Relaxed structures from a DFT study of a neutral Al atom on Ge's site in clean Ge(001)-2×1

They can include metastable forms and reference structures, such as a clean host or a free molecule. Learned potentials proposed many of the starting structures, and made any amorphous part.

A slab (AlGe111H16, net moment 1 μB), relaxed in r2SCAN+rVV10 with the first 32 atoms held:
128
Lattice="11.3144 0 0 0 11.3144 0 0 0 32.5" pbc="T T F"
H 3.415 0.586 6
H 9.072 0.586 6
H 5.071 2.242 6
H 10.728 2.242 6
H 0.586 3.415 6
H 6.244 3.415 6
H 2.242 5.071 6
H 7.899 5.071 6
H 3.415 6.244 6
H 9.072 6.244 6
H 5.071 7.899 6
H 10.728 7.899 6
H 0.586 9.072 6
H 6.244 9.072 6
H 2.242 10.728 6
H 7.899 10.728 6
Ge 4.243 1.414 7
Ge 9.9 1.414 7
Ge 1.414 4.243 7
Ge 7.072 4.243 7
Ge 4.243 7.072 7
Ge 9.9 7.072 7
Ge 1.414 9.9 7
Ge 7.072 9.9 7
Ge 0 0 8.414
Ge 5.657 0 8.414
Ge 2.829 2.829 8.414
Ge 8.486 2.829 8.414
Ge 0 5.657 8.414
Ge 5.657 5.657 8.414
Ge 2.829 8.486 8.414
Ge 8.486 8.486 8.414
Ge 1.415 1.415 9.818
Ge 7.071 1.414 9.824
Ge 4.243 4.243 9.825
Ge 9.9 4.243 9.818
Ge 1.414 7.071 9.824
Ge 7.072 7.072 9.819
Ge 4.243 9.9 9.818
Ge 9.9 9.9 9.824
Ge 2.829 0 11.226
Ge 8.485 0 11.237
Ge 0 2.829 11.226
Ge 5.658 2.828 11.237
Ge 2.828 5.658 11.237
Ge 8.486 5.657 11.227
Ge 0 8.485 11.237
Ge 5.657 8.486 11.227
Ge 4.239 1.408 12.644
Ge 9.905 1.419 12.644
Ge 1.409 4.239 12.644
Ge 7.077 4.246 12.645
Ge 4.246 7.077 12.645
Ge 9.896 7.066 12.645
Ge 1.419 9.905 12.644
Ge 7.067 9.896 12.645
Ge 0.004 0.004 14.054
Ge 2.818 2.818 14.054
Ge 8.497 2.838 14.058
Ge 5.66 5.66 14.054
Ge 11.31 5.653 14.059
Ge 2.838 8.497 14.058
Ge 8.477 8.477 14.055
Ge 5.653 11.31 14.059
Ge 4.237 4.238 15.446
Ge 9.898 9.898 15.447
Ge 1.411 1.411 15.488
Ge 7.076 1.418 15.451
Ge 9.904 4.246 15.494
Ge 1.417 7.076 15.451
Ge 7.067 7.067 15.485
Ge 4.246 9.903 15.494
Ge 2.828 0.004 16.913
Ge 0.004 2.827 16.913
Ge 5.655 2.83 16.852
Ge 2.829 5.655 16.852
Ge 8.481 5.659 16.91
Ge 5.659 8.48 16.91
Ge 11.311 8.487 16.854
Ge 8.486 11.311 16.854
Ge 4.265 1.439 18.299
Ge 9.878 1.394 18.295
Ge 7.043 4.226 18.296
Ge 1.44 4.264 18.299
Ge 4.227 7.042 18.296
Ge 9.913 7.096 18.295
Ge 1.395 9.878 18.295
Ge 7.096 9.912 18.295
Ge 5.676 0.009 19.7
Ge 8.431 2.784 19.703
Ge 2.893 2.892 19.72
Ge 5.638 5.637 19.727
Ge 0.009 5.676 19.7
Ge 2.784 8.43 19.702
Ge 8.527 8.526 19.726
Ge 11.295 11.295 19.708
Ge 1.438 1.441 21.011
Ge 9.867 4.237 21.02
Ge 4.233 9.869 21.02
Ge 7.085 7.087 21.06
Ge 7.043 1.395 21.199
Ge 1.396 7.042 21.199
Ge 9.917 9.916 21.221
Ge 4.269 4.268 21.256
Ge 11.307 2.833 22.395
Ge 2.829 11.31 22.395
Ge 8.439 5.608 22.456
Ge 5.605 8.443 22.456
Ge 8.496 0.026 22.65
Ge 0.028 8.494 22.649
Ge 5.683 2.81 22.683
Ge 2.812 5.681 22.683
Ge 4.091 1.438 23.989
Ge 9.888 1.562 24
Ge 1.445 4.086 23.991
Ge 9.84 7.057 23.977
Ge 7.064 9.834 23.98
Ge 1.565 9.883 24.001
Ge 7.22 4.145 24.074
Ge 4.149 7.217 24.073
Ge 0.703 0.698 24.765
Ge 10.62 4.902 24.816
Ge 4.909 10.613 24.816
Al 6.206 6.202 24.871
Ge 7.963 7.956 25.266
Ge 2.391 2.384 25.593
Ge 8.939 3.204 25.641
Ge 3.209 8.935 25.641

A slab (AlGe111H16, net moment 1 μB), relaxed in r2SCAN+rVV10 with the first 32 atoms held:
128
Lattice="11.3144 0 0 0 11.3144 0 0 0 32.5" pbc="T T F"
H 3.415 0.586 6
H 9.072 0.586 6
H 5.071 2.242 6
H 10.728 2.242 6
H 0.586 3.415 6
H 6.244 3.415 6
H 2.242 5.071 6
H 7.899 5.071 6
H 3.415 6.244 6
H 9.072 6.244 6
H 5.071 7.899 6
H 10.728 7.899 6
H 0.586 9.072 6
H 6.244 9.072 6
H 2.242 10.728 6
H 7.899 10.728 6
Ge 4.243 1.414 7
Ge 9.9 1.414 7
Ge 1.414 4.243 7
Ge 7.072 4.243 7
Ge 4.243 7.072 7
Ge 9.9 7.072 7
Ge 1.414 9.9 7
Ge 7.072 9.9 7
Ge 0 0 8.414
Ge 5.657 0 8.414
Ge 2.829 2.829 8.414
Ge 8.486 2.829 8.414
Ge 0 5.657 8.414
Ge 5.657 5.657 8.414
Ge 2.829 8.486 8.414
Ge 8.486 8.486 8.414
Ge 1.414 1.414 9.818
Ge 7.072 1.414 9.824
Ge 4.243 4.243 9.824
Ge 9.9 4.243 9.818
Ge 1.414 7.072 9.824
Ge 7.071 7.071 9.819
Ge 4.243 9.9 9.818
Ge 9.9 9.9 9.824
Ge 2.829 0 11.226
Ge 8.486 0.001 11.237
Ge 0 2.829 11.226
Ge 5.658 2.828 11.237
Ge 2.828 5.658 11.237
Ge 8.486 5.657 11.227
Ge 0.001 8.486 11.237
Ge 5.657 8.486 11.227
Ge 4.239 1.41 12.643
Ge 9.905 1.42 12.645
Ge 1.41 4.239 12.643
Ge 7.076 4.246 12.644
Ge 4.246 7.076 12.644
Ge 9.897 7.067 12.644
Ge 1.42 9.905 12.645
Ge 7.067 9.896 12.644
Ge 0.01 0.01 14.056
Ge 2.824 2.824 14.055
Ge 8.491 2.834 14.059
Ge 11.306 5.648 14.057
Ge 5.664 5.664 14.055
Ge 2.834 8.491 14.059
Ge 8.483 8.483 14.056
Ge 5.648 11.306 14.057
Ge 9.905 9.905 15.449
Ge 1.418 1.418 15.488
Ge 7.068 1.412 15.451
Ge 4.244 4.244 15.45
Ge 9.899 4.242 15.493
Ge 1.411 7.068 15.451
Ge 7.073 7.073 15.483
Ge 4.242 9.899 15.493
Ge 2.828 0.003 16.912
Ge 8.486 0 16.854
Ge 0.003 2.828 16.912
Ge 5.657 2.829 16.856
Ge 2.829 5.657 16.856
Ge 8.483 5.662 16.908
Ge 0 8.486 16.854
Ge 5.662 8.483 16.908
Ge 4.267 1.433 18.302
Ge 9.88 1.393 18.295
Ge 7.05 4.227 18.295
Ge 1.433 4.267 18.302
Ge 4.228 7.049 18.295
Ge 9.912 7.1 18.295
Ge 1.394 9.88 18.295
Ge 7.1 9.912 18.295
Ge 5.708 0.029 19.706
Ge 8.466 2.813 19.703
Ge 2.853 2.853 19.715
Ge 5.617 5.617 19.719
Ge 0.029 5.708 19.706
Ge 2.814 8.466 19.703
Ge 8.507 8.506 19.728
Ge 11.258 11.258 19.708
Ge 1.391 1.393 21.011
Ge 9.899 4.27 21.035
Ge 4.269 9.9 21.035
Ge 7.056 7.057 21.054
Ge 7.1 1.415 21.194
Ge 4.236 4.236 21.227
Ge 1.416 7.099 21.194
Ge 9.886 9.885 21.24
Ge 2.832 0.004 22.403
Ge 0.003 2.833 22.404
Ge 8.504 5.69 22.464
Ge 5.689 8.505 22.464
Ge 5.668 2.799 22.638
Ge 2.799 5.667 22.638
Ge 8.482 0.014 22.68
Ge 0.015 8.481 22.68
Ge 4.278 1.27 23.994
Ge 10.083 1.361 24.007
Ge 7.12 4.219 24.029
Ge 1.271 4.276 23.994
Ge 9.93 6.968 24.034
Ge 4.222 7.117 24.029
Ge 6.969 9.929 24.034
Ge 1.364 10.081 24.006
Ge 2.147 2.146 24.785
Ge 9.298 3.515 24.78
Ge 3.517 9.295 24.78
Al 6.398 6.395 24.86
Ge 8.122 8.121 25.231
Ge 0.458 0.455 25.622
Ge 10.916 5.255 25.604
Ge 5.257 10.915 25.604

A slab (AlGe111H16, net moment 1 μB), relaxed in r2SCAN+rVV10 with the first 32 atoms held:
128
Lattice="11.3144 0 0 0 11.3144 0 0 0 32.5" pbc="T T F"
H 3.415 0.586 6
H 9.072 0.586 6
H 5.071 2.242 6
H 10.728 2.242 6
H 0.586 3.415 6
H 6.244 3.415 6
H 2.242 5.071 6
H 7.899 5.071 6
H 3.415 6.244 6
H 9.072 6.244 6
H 5.071 7.899 6
H 10.728 7.899 6
H 0.586 9.072 6
H 6.244 9.072 6
H 2.242 10.728 6
H 7.899 10.728 6
Ge 4.243 1.414 7
Ge 9.9 1.414 7
Ge 1.414 4.243 7
Ge 7.072 4.243 7
Ge 4.243 7.072 7
Ge 9.9 7.072 7
Ge 1.414 9.9 7
Ge 7.072 9.9 7
Ge 0 0 8.414
Ge 5.657 0 8.414
Ge 2.829 2.829 8.414
Ge 8.486 2.829 8.414
Ge 0 5.657 8.414
Ge 5.657 5.657 8.414
Ge 2.829 8.486 8.414
Ge 8.486 8.486 8.414
Ge 1.414 1.415 9.818
Ge 7.072 1.414 9.824
Ge 4.243 4.242 9.824
Ge 9.899 4.243 9.819
Ge 1.415 7.071 9.824
Ge 7.072 7.072 9.818
Ge 4.242 9.9 9.818
Ge 9.901 9.9 9.824
Ge 2.827 0 11.227
Ge 8.486 0 11.237
Ge 0 2.83 11.226
Ge 5.657 2.827 11.238
Ge 2.83 5.657 11.237
Ge 8.485 5.658 11.228
Ge 0 8.485 11.238
Ge 5.658 8.487 11.225
Ge 4.237 1.408 12.645
Ge 9.906 1.419 12.643
Ge 1.41 4.239 12.644
Ge 7.074 4.247 12.645
Ge 4.25 7.076 12.642
Ge 9.896 7.067 12.646
Ge 1.419 9.904 12.646
Ge 7.067 9.896 12.644
Ge 0.003 0.005 14.058
Ge 2.818 2.818 14.057
Ge 8.497 2.838 14.055
Ge 5.66 5.662 14.059
Ge 11.312 5.653 14.059
Ge 2.841 8.494 14.056
Ge 8.475 8.477 14.057
Ge 5.652 11.31 14.058
Ge 7.072 1.421 15.447
Ge 4.232 4.244 15.449
Ge 1.413 1.408 15.493
Ge 9.907 4.242 15.489
Ge 1.42 7.077 15.45
Ge 7.073 7.064 15.491
Ge 4.251 9.897 15.492
Ge 9.891 9.901 15.45
Ge 5.659 2.842 16.849
Ge 0.001 8.493 16.848
Ge 8.475 0.003 16.856
Ge -0.001 2.824 16.916
Ge 2.818 5.654 16.863
Ge 8.496 5.655 16.912
Ge 5.659 8.475 16.916
Ge 2.834 11.311 16.911
Ge 4.273 1.439 18.282
Ge 9.871 1.393 18.299
Ge 7.059 4.224 18.297
Ge 1.425 4.259 18.31
Ge 4.227 7.036 18.304
Ge 9.939 7.09 18.292
Ge 1.399 9.875 18.296
Ge 7.094 9.911 18.299
Ge 5.672 0.019 19.699
Ge 8.433 2.782 19.723
Ge 2.891 2.879 19.703
Ge 5.655 5.636 19.726
Ge 0.006 5.673 19.736
Ge 2.773 8.419 19.71
Ge 8.553 8.526 19.704
Ge 11.291 11.296 19.704
Ge 1.41 1.46 21.005
Ge 7.088 7.125 21.033
Ge 4.186 9.906 21.001
Ge 9.803 4.283 21.062
Ge 7.048 1.385 21.215
Ge 4.293 4.227 21.22
Ge 1.42 7.025 21.242
Ge 9.944 9.897 21.217
Ge 11.305 2.907 22.398
Ge 5.64 8.549 22.388
Ge 2.757 11.311 22.41
Ge 8.393 5.682 22.524
Ge 8.497 11.292 22.643
Ge 5.652 2.772 22.688
Ge 2.914 5.657 22.676
Ge 0.02 8.461 22.688
Ge 10.072 1.39 23.923
Ge 4.105 1.354 23.956
Ge 1.56 4.061 23.986
Ge 9.767 7.104 24.029
Ge 4.374 7.18 23.983
Ge 1.65 9.728 24.035
Ge 7.153 9.736 24.007
Al 7.118 4.107 24.14
Ge 0.885 0.577 24.782
Ge 10.814 5.033 24.789
Ge 5.001 10.554 24.775
Ge 6.469 6.317 24.896
Ge 9.172 3.267 25.189
Ge 2.478 2.347 25.605
Ge 8.097 8.089 25.648
Ge 3.372 8.819 25.618

A slab (AlGe111H16, net moment 1 μB), relaxed in r2SCAN+rVV10 with the first 32 atoms held:
128
Lattice="11.3144 0 0 0 11.3144 0 0 0 32.5" pbc="T T F"
H 3.415 0.586 6
H 9.072 0.586 6
H 5.071 2.242 6
H 10.728 2.242 6
H 0.586 3.415 6
H 6.244 3.415 6
H 2.242 5.071 6
H 7.899 5.071 6
H 3.415 6.244 6
H 9.072 6.244 6
H 5.071 7.899 6
H 10.728 7.899 6
H 0.586 9.072 6
H 6.244 9.072 6
H 2.242 10.728 6
H 7.899 10.728 6
Ge 4.243 1.414 7
Ge 9.9 1.414 7
Ge 1.414 4.243 7
Ge 7.072 4.243 7
Ge 4.243 7.072 7
Ge 9.9 7.072 7
Ge 1.414 9.9 7
Ge 7.072 9.9 7
Ge 0 0 8.414
Ge 5.657 0 8.414
Ge 2.829 2.829 8.414
Ge 8.486 2.829 8.414
Ge 0 5.657 8.414
Ge 5.657 5.657 8.414
Ge 2.829 8.486 8.414
Ge 8.486 8.486 8.414
Ge 1.415 1.413 9.818
Ge 7.071 1.415 9.824
Ge 4.243 4.243 9.824
Ge 9.901 4.243 9.818
Ge 1.414 7.072 9.824
Ge 7.072 7.071 9.819
Ge 4.243 9.9 9.818
Ge 9.9 9.9 9.824
Ge 8.485 0.001 11.237
Ge 0.002 2.829 11.225
Ge 5.656 2.828 11.238
Ge 2.828 5.658 11.237
Ge 8.486 5.656 11.228
Ge -0.001 8.486 11.238
Ge 5.659 8.486 11.226
Ge 2.828 11.313 11.227
Ge 4.237 1.409 12.644
Ge 9.905 1.421 12.642
Ge 1.41 4.239 12.644
Ge 7.076 4.246 12.645
Ge 4.247 7.077 12.643
Ge 9.895 7.068 12.646
Ge 1.418 9.904 12.646
Ge 7.067 9.896 12.644
Ge 0.008 0.013 14.056
Ge 2.824 2.824 14.058
Ge 8.491 2.831 14.059
Ge 11.305 5.646 14.057
Ge 5.667 5.668 14.055
Ge 2.833 8.489 14.058
Ge 8.482 8.483 14.059
Ge 5.646 11.304 14.057
Ge 7.073 1.403 15.449
Ge 4.251 4.243 15.447
Ge 1.411 1.423 15.492
Ge 9.892 4.245 15.491
Ge 1.416 7.062 15.45
Ge 7.07 7.079 15.489
Ge 4.237 9.899 15.492
Ge 9.907 9.906 15.45
Ge 5.671 2.83 16.849
Ge 0.008 8.486 16.849
Ge 2.825 0.006 16.911
Ge 11.303 2.831 16.916
Ge 2.832 5.646 16.855
Ge 8.483 5.668 16.912
Ge 5.652 8.486 16.915
Ge 8.483 11.304 16.863
Ge 4.267 1.444 18.282
Ge 9.863 1.399 18.303
Ge 7.053 4.231 18.298
Ge 1.425 4.266 18.298
Ge 4.222 7.043 18.298
Ge 9.918 7.11 18.292
Ge 1.39 9.885 18.297
Ge 7.088 9.911 18.31
Ge 5.708 0.062 19.704
Ge 2.847 2.843 19.699
Ge 8.466 2.827 19.727
Ge 5.609 5.605 19.723
Ge 0.042 5.725 19.703
Ge 2.812 8.463 19.705
Ge 8.5 8.49 19.737
Ge 11.246 11.259 19.709
Ge 1.422 1.355 21
Ge 9.959 4.257 21.033
Ge 4.292 9.894 21.007
Ge 7.113 6.971 21.064
Ge 7.056 1.467 21.221
Ge 4.211 4.22 21.214
Ge 1.41 7.118 21.217
Ge 9.852 9.906 21.241
Ge 0.067 2.808 22.391
Ge 5.739 8.474 22.403
Ge 2.828 11.242 22.41
Ge 8.516 5.56 22.523
Ge 2.804 5.67 22.643
Ge 8.484 0.087 22.676
Ge 5.599 2.827 22.687
Ge 11.287 8.508 22.688
Ge 4.217 7.243 23.925
Ge 4.175 1.284 23.953
Ge 10.006 1.548 23.982
Ge 1.245 4.334 24.01
Ge 9.924 6.945 24.026
Ge 1.238 10.139 24.034
Ge 6.885 10.055 23.991
Al 6.931 4.296 24.14
Ge 2.06 2.181 24.773
Ge 7.852 7.989 24.785
Ge 3.402 9.372 24.778
Ge 9.138 3.642 24.894
Ge 6.089 6.346 25.2
Ge 0.331 0.548 25.618
Ge 10.907 5.274 25.647
Ge 5.166 10.971 25.605

A slab (AlGe111H16), relaxed in r2SCAN+rVV10 with the first 32 atoms held:
128
Lattice="11.3144 0 0 0 11.3144 0 0 0 32.5" pbc="T T F"
H 3.415 0.586 6
H 9.072 0.586 6
H 5.071 2.242 6
H 10.728 2.242 6
H 0.586 3.415 6
H 6.244 3.415 6
H 2.242 5.071 6
H 7.899 5.071 6
H 3.415 6.244 6
H 9.072 6.244 6
H 5.071 7.899 6
H 10.728 7.899 6
H 0.586 9.072 6
H 6.244 9.072 6
H 2.242 10.728 6
H 7.899 10.728 6
Ge 4.243 1.414 7
Ge 9.9 1.414 7
Ge 1.414 4.243 7
Ge 7.072 4.243 7
Ge 4.243 7.072 7
Ge 9.9 7.072 7
Ge 1.414 9.9 7
Ge 7.072 9.9 7
Ge 0 0 8.414
Ge 5.657 0 8.414
Ge 2.829 2.829 8.414
Ge 8.486 2.829 8.414
Ge 0 5.657 8.414
Ge 5.657 5.657 8.414
Ge 2.829 8.486 8.414
Ge 8.486 8.486 8.414
Ge 1.414 1.414 9.818
Ge 7.072 1.414 9.823
Ge 4.243 4.243 9.823
Ge 9.9 4.243 9.818
Ge 1.414 7.071 9.824
Ge 7.072 7.072 9.818
Ge 4.243 9.9 9.818
Ge 9.9 9.901 9.824
Ge 2.829 0 11.229
Ge 8.486 0 11.241
Ge 0 2.829 11.229
Ge 5.657 2.829 11.238
Ge 2.829 5.657 11.241
Ge 8.485 5.657 11.23
Ge 0 8.486 11.239
Ge 5.657 8.486 11.229
Ge 4.24 1.411 12.645
Ge 9.905 1.419 12.646
Ge 1.41 4.238 12.646
Ge 7.074 4.246 12.645
Ge 4.248 7.076 12.646
Ge 9.896 7.067 12.645
Ge 1.418 9.905 12.645
Ge 7.066 9.896 12.646
Ge 0.005 0.005 14.064
Ge 2.82 2.82 14.064
Ge 8.494 2.838 14.064
Ge 5.661 5.661 14.064
Ge 11.309 5.653 14.064
Ge 2.838 8.495 14.063
Ge 8.476 8.476 14.063
Ge 5.653 11.311 14.064
Ge 1.414 1.41 15.494
Ge 7.075 1.417 15.455
Ge 4.238 4.241 15.456
Ge 9.9 4.247 15.494
Ge 1.417 7.075 15.452
Ge 7.07 7.066 15.493
Ge 4.244 9.905 15.493
Ge 9.897 9.897 15.452
Ge 2.829 0.001 16.93
Ge 8.488 -0.001 16.87
Ge 0 2.829 16.92
Ge 5.657 2.829 16.867
Ge 2.825 5.658 16.871
Ge 8.485 5.656 16.93
Ge 0 8.486 16.866
Ge 5.657 8.486 16.917
Ge 4.266 1.437 18.309
Ge 9.885 1.396 18.305
Ge 7.048 4.221 18.31
Ge 1.429 4.261 18.306
Ge 4.222 7.056 18.301
Ge 9.925 7.094 18.308
Ge 1.389 9.878 18.308
Ge 7.092 9.915 18.3
Ge 5.688 0.018 19.728
Ge 8.423 2.758 19.733
Ge 2.891 2.899 19.732
Ge 5.626 5.639 19.728
Ge 0.009 5.667 19.74
Ge 2.773 8.432 19.734
Ge 8.541 8.539 19.734
Ge 11.304 11.304 19.74
Ge 1.455 1.441 21.043
Ge 9.856 4.218 21.044
Ge 7.097 7.084 21.031
Ge 4.215 9.89 21.031
Ge 7.023 1.41 21.24
Ge 4.292 4.245 21.24
Ge 1.393 7.043 21.245
Ge 9.921 9.927 21.245
Ge 11.313 2.829 22.431
Ge 5.656 8.487 22.41
Ge 2.835 0 22.472
Ge 8.476 5.66 22.474
Ge 8.464 0.014 22.689
Ge 2.85 5.641 22.687
Ge 0 8.485 22.703
Al 5.657 2.827 22.776
Ge 9.866 1.567 24.021
Ge 1.452 4.087 24.021
Ge 9.742 7.134 24.03
Ge 4.255 7.196 24.007
Ge 1.572 9.836 24.029
Ge 7.061 9.771 24.01
Ge 4.076 1.451 24.091
Ge 7.24 4.201 24.093
Ge 0.682 0.668 24.818
Ge 10.636 4.987 24.816
Ge 6.425 6.373 24.844
Ge 4.889 10.591 24.844
Ge 8.061 8.118 25.644
Ge 3.252 8.848 25.641
Ge 2.325 2.349 25.663
Ge 8.994 3.307 25.663

A slab (AlGe111H16), relaxed in r2SCAN+rVV10 with the first 32 atoms held:
128
Lattice="11.3144 0 0 0 11.3144 0 0 0 32.5" pbc="T T F"
H 3.415 0.586 6
H 9.072 0.586 6
H 5.071 2.242 6
H 10.728 2.242 6
H 0.586 3.415 6
H 6.244 3.415 6
H 2.242 5.071 6
H 7.899 5.071 6
H 3.415 6.244 6
H 9.072 6.244 6
H 5.071 7.899 6
H 10.728 7.899 6
H 0.586 9.072 6
H 6.244 9.072 6
H 2.242 10.728 6
H 7.899 10.728 6
Ge 4.243 1.414 7
Ge 9.9 1.414 7
Ge 1.414 4.243 7
Ge 7.072 4.243 7
Ge 4.243 7.072 7
Ge 9.9 7.072 7
Ge 1.414 9.9 7
Ge 7.072 9.9 7
Ge 0 0 8.414
Ge 5.657 0 8.414
Ge 2.829 2.829 8.414
Ge 8.486 2.829 8.414
Ge 0 5.657 8.414
Ge 5.657 5.657 8.414
Ge 2.829 8.486 8.414
Ge 8.486 8.486 8.414
Ge 1.414 1.414 9.818
Ge 7.072 1.414 9.823
Ge 4.243 4.243 9.823
Ge 9.9 4.243 9.818
Ge 1.415 7.071 9.824
Ge 7.071 7.071 9.818
Ge 4.243 9.9 9.818
Ge 9.9 9.9 9.824
Ge 2.829 0.001 11.23
Ge 8.486 0 11.241
Ge 0 2.829 11.229
Ge 5.657 2.829 11.238
Ge 2.829 5.657 11.241
Ge 8.485 5.657 11.23
Ge 0 8.486 11.239
Ge 5.657 8.486 11.229
Ge 4.239 1.411 12.645
Ge 9.904 1.42 12.646
Ge 1.41 4.238 12.646
Ge 7.075 4.246 12.645
Ge 4.248 7.076 12.647
Ge 9.895 7.067 12.645
Ge 1.419 9.904 12.645
Ge 7.067 9.895 12.646
Ge 0.01 0.009 14.063
Ge 2.825 2.825 14.064
Ge 8.489 2.833 14.064
Ge 11.305 5.648 14.063
Ge 5.666 5.665 14.064
Ge 2.833 8.491 14.064
Ge 8.481 8.48 14.064
Ge 5.648 11.306 14.064
Ge 1.42 1.415 15.493
Ge 7.069 1.41 15.456
Ge 4.245 4.247 15.456
Ge 9.895 4.242 15.494
Ge 1.411 7.068 15.452
Ge 7.075 7.072 15.495
Ge 4.239 9.9 15.495
Ge 9.903 9.904 15.453
Ge 2.83 0.001 16.93
Ge 0 2.828 16.917
Ge 5.657 2.829 16.868
Ge 2.827 5.661 16.871
Ge 8.485 5.656 16.93
Ge 0 8.486 16.866
Ge 5.657 8.486 16.921
Ge 8.486 11.312 16.871
Ge 4.265 1.437 18.31
Ge 9.886 1.394 18.301
Ge 7.049 4.219 18.31
Ge 1.429 4.263 18.301
Ge 4.224 7.057 18.306
Ge 9.922 7.097 18.308
Ge 1.392 9.875 18.308
Ge 7.09 9.915 18.306
Ge 5.728 0.062 19.733
Ge 8.468 2.798 19.729
Ge 2.846 2.859 19.729
Ge 5.587 5.595 19.733
Ge 0.053 5.712 19.735
Ge 2.818 8.476 19.741
Ge 8.496 8.496 19.74
Ge 11.262 11.259 19.735
Ge 1.402 1.389 21.033
Ge 9.91 4.271 21.033
Ge 7.044 7.031 21.044
Ge 4.266 9.945 21.046
Ge 7.076 1.461 21.241
Ge 4.24 4.193 21.241
Ge 1.442 7.092 21.246
Ge 9.874 9.878 21.245
Ge 11.313 2.83 22.413
Ge 5.655 8.487 22.432
Ge 2.824 0.01 22.476
Ge 8.485 5.652 22.473
Ge 8.472 0.02 22.689
Ge 2.844 5.634 22.688
Ge 0.001 8.486 22.704
Al 5.658 2.827 22.776
Ge 10.028 1.422 24.011
Ge 1.291 4.228 24.009
Ge 9.967 6.911 24.03
Ge 4.398 7.033 24.022
Ge 6.919 9.932 24.021
Ge 1.351 10.057 24.032
Ge 4.286 1.244 24.094
Ge 7.034 4.409 24.091
Ge 2.113 2.057 24.845
Ge 9.209 3.594 24.844
Ge 7.819 7.801 24.818
Ge 3.499 9.163 24.82
Ge 0.368 0.424 25.646
Ge 10.952 5.23 25.643
Ge 6.136 6.159 25.665
Ge 5.182 10.805 25.665

A slab (AlGe111H16), relaxed in r2SCAN+rVV10 with the first 32 atoms held:
128
Lattice="11.3144 0 0 0 11.3144 0 0 0 32.5" pbc="T T F"
H 3.415 0.586 6
H 9.072 0.586 6
H 5.071 2.242 6
H 10.728 2.242 6
H 0.586 3.415 6
H 6.244 3.415 6
H 2.242 5.071 6
H 7.899 5.071 6
H 3.415 6.244 6
H 9.072 6.244 6
H 5.071 7.899 6
H 10.728 7.899 6
H 0.586 9.072 6
H 6.244 9.072 6
H 2.242 10.728 6
H 7.899 10.728 6
Ge 4.243 1.414 7
Ge 9.9 1.414 7
Ge 1.414 4.243 7
Ge 7.072 4.243 7
Ge 4.243 7.072 7
Ge 9.9 7.072 7
Ge 1.414 9.9 7
Ge 7.072 9.9 7
Ge 0 0 8.414
Ge 5.657 0 8.414
Ge 2.829 2.829 8.414
Ge 8.486 2.829 8.414
Ge 0 5.657 8.414
Ge 5.657 5.657 8.414
Ge 2.829 8.486 8.414
Ge 8.486 8.486 8.414
Ge 1.415 1.414 9.817
Ge 7.072 1.414 9.824
Ge 4.243 4.243 9.824
Ge 9.9 4.244 9.817
Ge 1.414 7.072 9.824
Ge 7.071 7.071 9.817
Ge 4.243 9.9 9.817
Ge 9.9 9.9 9.824
Ge 2.829 0 11.229
Ge 8.486 0 11.241
Ge 0.001 2.828 11.227
Ge 5.657 2.828 11.242
Ge 2.829 5.657 11.241
Ge 8.486 5.657 11.23
Ge 0 8.486 11.242
Ge 5.656 8.486 11.227
Ge 4.238 1.409 12.647
Ge 9.906 1.42 12.644
Ge 1.409 4.237 12.644
Ge 7.078 4.247 12.647
Ge 4.248 7.077 12.645
Ge 9.894 7.068 12.647
Ge 1.42 9.906 12.647
Ge 7.066 9.894 12.644
Ge 0.009 0.011 14.064
Ge 2.824 2.824 14.065
Ge 8.494 2.831 14.066
Ge 11.303 5.645 14.062
Ge 5.669 5.669 14.062
Ge 2.833 8.49 14.065
Ge 8.478 8.483 14.066
Ge 5.648 11.303 14.064
Ge 4.249 4.248 15.449
Ge 1.408 7.067 15.449
Ge 1.415 1.419 15.497
Ge 7.072 1.406 15.452
Ge 9.897 4.24 15.499
Ge 7.074 7.074 15.499
Ge 4.242 9.895 15.497
Ge 9.899 9.909 15.452
Ge 2.829 0 16.926
Ge 8.486 0 16.879
Ge 5.668 2.833 16.857
Ge 11.313 2.829 16.936
Ge 2.829 5.657 16.86
Ge 8.486 5.657 16.935
Ge 5.659 8.485 16.936
Ge 11.303 8.482 16.857
Ge 4.275 1.442 18.289
Ge 9.87 1.402 18.322
Ge 7.051 4.217 18.313
Ge 1.438 4.273 18.305
Ge 4.219 7.042 18.305
Ge 9.921 7.098 18.313
Ge 1.382 9.872 18.289
Ge 7.101 9.912 18.321
Ge 5.718 0.069 19.725
Ge 2.857 2.846 19.717
Ge 5.61 5.607 19.738
Ge 0.047 5.707 19.738
Ge 2.801 8.469 19.717
Ge 11.254 11.246 19.725
Ge 8.494 2.85 19.767
Ge 8.477 8.465 19.767
Ge 1.4 1.387 20.998
Ge 4.256 9.929 20.999
Ge 9.902 4.341 21.095
Ge 7.068 6.975 21.095
Ge 7.101 1.449 21.243
Ge 4.223 4.217 21.239
Ge 1.435 7.097 21.239
Ge 9.871 9.865 21.243
Ge 2.827 0.001 22.415
Ge 0.009 2.821 22.379
Ge 5.646 8.495 22.38
Ge 8.486 0 22.695
Ge 5.639 2.81 22.72
Ge 2.829 5.657 22.695
Al 8.484 5.658 22.662
Ge 0.019 8.503 22.72
Ge 4.287 1.214 24.019
Ge 10.036 1.445 23.96
Ge 1.266 4.241 23.994
Ge 4.392 7.071 23.994
Ge 6.937 9.867 23.96
Ge 1.372 10.098 24.019
Ge 6.924 4.322 24.171
Ge 10.049 6.989 24.171
Ge 2.133 2.1 24.782
Ge 9.077 3.548 24.828
Ge 7.897 7.764 24.827
Ge 3.526 9.212 24.783
Ge 0.39 0.479 25.616
Ge 5.269 10.833 25.616
Ge 10.897 5.148 25.665
Ge 6.078 6.164 25.664
